Relaxed structures: R3m InSe(0001) on I4/mmm Pr2O2Te(101)

4 cells of InSe(0001) on 2 of Pr2O2Te(101), with [1-210] along [010]; the film is strained by +1.4% and −2.4% in the plane and +0.4% along its normal. The learned potential PET-MAD placed the film on the substrate, for up to three pairs of terminations. DFT then relaxed up to 6 Å on each side of the interface, with the rest of the substrate held and the rest of the film rigid, and the same atoms of each slab alone.

The interface (24 In, 20 O, 20 Pr, 24 Se and 10 Te atoms), relaxed in r2SCAN+rVV10:
98
Lattice="4.0784 0 0 0 13.5953 0 0 0 57.6" pbc="T T F"
Pr 0 0.41 7.238
Pr 2.039 7.208 7.238
O 2.039 1.417 7.376
O 0 8.215 7.376
Te 0.001 4.768 8.306
Te 2.04 11.566 8.306
O 0.001 1.121 9.348
O 2.04 7.918 9.348
Pr 2.039 2.297 9.61
Pr 0 9.095 9.61
Pr 2.039 6.18 10.987
Pr 0 12.978 10.987
O 2.039 0.57 11.292
O 0 7.368 11.292
Te 0 3.67 12.287
Te 2.039 10.468 12.287
O 2.039 6.763 13.26
O 0 13.561 13.26
Pr 2.039 1.093 13.615
Pr 0 7.89 13.615
Pr 2.039 5.025 14.851
Pr 0 11.822 14.851
O 0 6.152 15.205
O 2.039 12.949 15.205
Te 0 2.447 16.178
Te 2.039 9.245 16.178
O 2.039 5.54 17.151
O 0 12.338 17.151
Pr 0 6.667 17.505
Pr 2.039 13.464 17.505
Pr 2.039 3.801 18.742
Pr 0 10.599 18.742
O 0 4.928 19.096
O 2.039 11.726 19.096
Te 0 1.224 20.069
Te 2.039 8.021 20.069
O 4.076 11.116 21.043
O 2.04 4.304 21.063
Pr 2.038 12.294 21.35
Pr 0.001 5.481 21.369
Pr 4.074 9.417 22.747
Pr 2.041 2.629 22.795
O 2.035 10.559 22.944
O 0.002 3.78 23.013
Te 4.077 0.12 23.968
Te 2.037 6.906 23.966
O 2.043 3.466 25.019
O 4.071 10.287 24.964
Pr 2.032 11.335 25.049
Pr 0.004 4.518 25.13
Se 0.125 2.201 27.896
Se 0.142 8.967 27.944
Se 2.169 5.574 28.008
Se 2.175 12.392 28.123
In 2.167 1.193 29.252
In 0.128 4.438 29.317
In 2.178 7.903 29.268
In 0.136 11.2 29.331
In 2.171 1.089 32.062
In 0.133 4.48 32.092
In 2.173 7.881 32.064
In 0.132 11.271 32.097
Se 0.133 2.18 33.353
Se 2.172 5.579 33.353
Se 0.133 8.978 33.353
Se 2.172 12.377 33.353
Se 2.171 3.302 36.472
Se 0.132 6.701 36.472
Se 2.171 10.099 36.472
Se 0.132 13.498 36.472
In 0.132 2.202 37.753
In 2.171 5.601 37.753
In 0.132 8.999 37.753
In 2.171 12.398 37.753
In 0.133 2.213 40.54
In 2.172 5.612 40.54
In 0.133 9.011 40.54
In 2.172 12.41 40.54
Se 2.172 3.313 41.821
Se 0.133 6.712 41.821
Se 2.172 10.111 41.821
Se 0.133 13.51 41.821
Se 2.171 1.036 44.94
Se 0.132 4.435 44.94
Se 2.171 7.833 44.94
Se 0.132 11.232 44.94
In 2.171 3.335 46.221
In 0.132 6.734 46.221
In 2.171 10.133 46.221
In 0.132 13.531 46.221
In 2.179 3.337 49.009
In 0.14 6.736 49.009
In 2.179 10.135 49.009
In 0.14 13.534 49.009
Se 2.178 1.037 50.293
Se 0.139 4.436 50.293
Se 2.178 7.835 50.293
Se 0.139 11.234 50.293

The strained slab of R3m InSe(0001) alone (24 In and 24 Se atoms), relaxed in r2SCAN+rVV10:
48
Lattice="4.0784 0 0 0 13.5953 0 0 0 35.84" pbc="T T F"
Se 0.132 2.192 6.773
Se 2.171 5.592 6.773
Se 0.131 8.99 6.773
Se 2.171 12.389 6.773
In 2.171 1.093 8.057
In 0.132 4.492 8.056
In 2.171 7.891 8.057
In 0.131 11.29 8.056
In 2.166 1.088 10.849
In 0.127 4.488 10.848
In 2.166 7.887 10.848
In 0.127 11.286 10.848
Se 0.127 2.189 12.127
Se 2.166 5.588 12.127
Se 0.127 8.986 12.127
Se 2.166 12.385 12.127
Se 2.165 3.31 15.246
Se 0.126 6.709 15.246
Se 2.165 10.108 15.246
Se 0.126 13.507 15.246
In 0.126 2.211 16.527
In 2.165 5.609 16.527
In 0.126 9.008 16.527
In 2.165 12.407 16.527
In 0.127 2.222 19.314
In 2.166 5.62 19.314
In 0.127 9.019 19.314
In 2.166 12.418 19.314
Se 2.166 3.322 20.595
Se 0.127 6.721 20.595
Se 2.166 10.119 20.595
Se 0.127 13.518 20.595
Se 2.165 1.044 23.714
Se 0.126 4.443 23.714
Se 2.165 7.842 23.714
Se 0.126 11.241 23.714
In 2.165 3.343 24.994
In 0.126 6.742 24.994
In 2.165 10.141 24.994
In 0.126 13.54 24.994
In 2.173 3.346 27.783
In 0.134 6.745 27.783
In 2.173 10.144 27.783
In 0.134 13.543 27.783
Se 2.172 1.046 29.067
Se 0.133 4.445 29.067
Se 2.172 7.843 29.067
Se 0.133 11.242 29.067
